Relaxed structures: Im-3m Na(110) on Fd-3m LiGa(110)

9 cells of Na(110) on 4 of LiGa(110), with [1-11] along [1-1-1]; the film is strained by −2.2% and −2.2% in the plane and +1.9% along its normal. The learned potential PET-MAD placed the film on the substrate, for up to three pairs of terminations. DFT then relaxed up to 6 Å on each side of the interface, with the rest of the substrate held and the rest of the film rigid, and the same atoms of each slab alone.

The interface (Ga48Li48Na36), relaxed in r2SCAN+rVV10:
132
Lattice="8.682 6.1391 0 -8.682 6.1391 0 0 0 36" pbc="T T F"
Li -2.178 2.951 6.58
Li 2.163 2.951 6.58
Li -4.347 4.726 6.597
Li -0.006 4.726 6.597
Li 4.335 4.726 6.597
Li -2.178 9.09 6.58
Li 2.163 9.09 6.58
Li -0.006 10.865 6.597
Ga -0.002 1.467 6.846
Ga -6.514 6.216 6.848
Ga -2.173 6.216 6.848
Ga 2.168 6.216 6.848
Ga 6.509 6.216 6.848
Ga -4.343 7.606 6.846
Ga -0.002 7.606 6.846
Ga 4.339 7.606 6.846
Li -2.17 1.565 9.022
Li 2.171 1.565 9.022
Ga -4.344 3.091 8.971
Ga -0.003 3.091 8.971
Ga 4.338 3.091 8.971
Ga -2.174 4.584 8.966
Ga 2.167 4.584 8.966
Li -4.343 6.113 9.022
Li -0.002 6.113 9.022
Li 4.339 6.113 9.022
Li -2.17 7.704 9.022
Li 2.171 7.704 9.022
Ga -0.003 9.23 8.971
Ga -2.174 10.723 8.966
Ga 2.167 10.723 8.966
Li -0.002 12.252 9.022
Ga 0.001 1.542 11.191
Li -2.17 3.078 11.18
Li 2.171 3.078 11.18
Li -4.342 4.599 11.181
Li -0.001 4.599 11.181
Li 4.34 4.599 11.181
Ga -6.511 6.132 11.19
Ga -2.17 6.132 11.19
Ga 2.171 6.132 11.19
Ga 6.512 6.132 11.19
Ga -4.34 7.681 11.191
Ga 0 7.681 11.191
Ga 4.341 7.681 11.191
Li -2.17 9.217 11.18
Li 2.171 9.217 11.18
Li -0.001 10.738 11.181
Ga -2.168 10.739 13.345
Li -0.008 0.021 13.361
Li -2.173 1.586 13.374
Li 2.165 1.567 13.384
Ga 0.001 3.098 13.377
Ga -2.182 4.611 13.39
Ga 2.183 4.609 13.388
Li -4.361 6.132 13.393
Li 0.003 6.108 13.399
Li 4.355 6.146 13.384
Li -2.173 7.638 13.379
Li 2.17 7.655 13.392
Ga -4.335 9.201 13.373
Ga -0.003 9.184 13.352
Ga 4.327 9.216 13.38
Ga 2.158 10.742 13.358
Ga -0.002 1.571 15.535
Ga -6.523 6.149 15.536
Ga 6.515 6.159 15.494
Li -2.168 9.17 15.506
Li 2.164 9.202 15.549
Li -0.006 10.731 15.467
Li -2.183 3.11 15.617
Li 2.186 3.097 15.614
Li -4.357 4.613 15.603
Li 4.356 4.604 15.555
Ga -2.172 6.128 15.627
Ga 2.176 6.13 15.622
Ga -4.344 7.666 15.589
Ga 0.003 7.654 15.573
Ga 4.339 7.684 15.583
Li 0.004 4.6 15.651
Ga -2.166 10.742 17.618
Li -0.013 12.195 17.611
Li 6.5 7.631 17.728
Ga -0.009 9.307 17.691
Ga 2.153 10.746 17.721
Ga -0.01 3.004 17.838
Ga -4.346 3.094 17.823
Ga 4.353 3.122 17.782
Li 4.323 6.061 17.799
Li -6.503 7.672 17.782
Li -2.151 7.833 17.839
Li 2.143 7.812 17.845
Ga 2.155 4.548 17.904
Ga -2.154 4.552 17.921
Li -4.322 6.085 17.873
Li -0.005 6.145 17.885
Na 0.267 0.404 20.447
Na -2.649 2.521 20.44
Na 3.139 2.52 20.525
Na -5.538 4.373 20.507
Na 0.213 4.445 20.467
Na 6.004 4.41 20.472
Na -2.646 6.445 20.611
Na 3.071 6.472 20.593
Na 0.203 8.591 20.588
Na 6.007 6.526 23.439
Na 0.243 2.412 23.482
Na -2.662 4.432 23.543
Na -5.541 6.506 23.468
Na 0.223 6.497 23.501
Na -2.656 8.574 23.52
Na 3.104 8.565 23.534
Na 0.223 10.641 23.517
Na 3.129 4.463 23.559
Na 0.222 0.373 26.503
Na -2.672 2.42 26.503
Na 3.116 2.42 26.503
Na -5.566 4.466 26.503
Na 0.222 4.466 26.503
Na 6.01 4.466 26.503
Na -2.672 6.513 26.503
Na 3.116 6.513 26.503
Na 0.222 8.559 26.503
Na 0.228 2.421 29.452
Na -2.666 4.467 29.452
Na 3.122 4.467 29.452
Na -5.56 6.514 29.452
Na 0.228 6.514 29.452
Na 6.016 6.514 29.452
Na -2.666 8.56 29.452
Na 3.122 8.56 29.452
Na 0.228 10.606 29.452

The strained slab of Im-3m Na(110) alone (Na36), relaxed in r2SCAN+rVV10:
36
Lattice="8.682 6.1391 0 -8.682 6.1391 0 0 0 22.4" pbc="T T F"
Na 0.226 0.377 6.775
Na -2.67 2.422 6.766
Na 3.113 2.431 6.772
Na -5.568 4.467 6.776
Na 0.217 4.482 6.777
Na 6.019 4.466 6.773
Na -2.679 6.521 6.761
Na 3.123 6.513 6.772
Na 0.227 8.556 6.768
Na 0.192 2.431 9.713
Na -2.671 4.484 9.704
Na 3.109 4.461 9.715
Na -5.588 6.526 9.718
Na 0.241 6.529 9.72
Na 6.018 6.495 9.711
Na -2.669 8.55 9.708
Na 3.139 8.558 9.71
Na 0.242 10.595 9.709
Na 0.22 0.373 12.691
Na -2.674 2.42 12.691
Na 3.114 2.42 12.691
Na -5.568 4.466 12.691
Na 0.22 4.466 12.691
Na 6.008 4.466 12.691
Na -2.674 6.512 12.691
Na 3.114 6.513 12.691
Na 0.22 8.559 12.691
Na 0.226 2.421 15.639
Na -2.667 4.467 15.639
Na 3.12 4.467 15.639
Na -5.561 6.513 15.639
Na 0.227 6.513 15.639
Na 6.015 6.513 15.639
Na -2.667 8.56 15.639
Na 3.12 8.56 15.639
Na 0.226 10.606 15.639
